Relaxed structures: Im-3m Li(110) on Fm-3m Co2FeGa(110)

8 cells of Li(110) on 3 of Co2FeGa(110), with [001] along [1-1-2]; the film is strained by −0.4% and −0.4% in the plane and +0.2% along its normal. The learned potential PET-MAD placed the film on the substrate, for up to three pairs of terminations. DFT then relaxed up to 6 Å on each side of the interface, with the rest of the substrate held and the rest of the film rigid, and the same atoms of each slab alone.

The strained slab of Im-3m Li(110) alone (Li40), relaxed in r2SCAN+rVV10:
40
Lattice="3.9973 5.653 0 -7.9945 5.653 0 0 0 23.04" pbc="T T F"
Li -1.18 1.302 6.74
Li -5.177 4.129 6.74
Li -2.179 4.129 6.74
Li 0.819 4.129 6.74
Li -6.177 6.955 6.74
Li -3.179 6.955 6.74
Li -0.181 6.955 6.74
Li -4.178 9.782 6.74
Li -3.166 2.703 9.102
Li -0.168 2.703 9.102
Li -7.163 5.529 9.102
Li -4.165 5.529 9.102
Li -1.167 5.529 9.102
Li 1.83 5.529 9.102
Li -5.165 8.356 9.102
Li -2.167 8.356 9.102
Li -1.17 1.284 11.517
Li -5.167 4.11 11.517
Li -2.169 4.11 11.517
Li 0.828 4.11 11.517
Li -6.167 6.937 11.517
Li -3.169 6.937 11.517
Li -0.171 6.937 11.517
Li -4.168 9.763 11.517
Li -3.164 2.7 13.936
Li -0.166 2.7 13.936
Li -7.161 5.527 13.936
Li -4.163 5.527 13.936
Li -1.165 5.527 13.936
Li 1.833 5.527 13.936
Li -5.162 8.353 13.936
Li -2.165 8.353 13.936
Li -1.179 1.301 16.3
Li -5.176 4.128 16.3
Li -2.178 4.128 16.3
Li 0.82 4.128 16.3
Li -6.175 6.954 16.3
Li -3.178 6.954 16.3
Li -0.18 6.954 16.3
Li -4.177 9.78 16.3
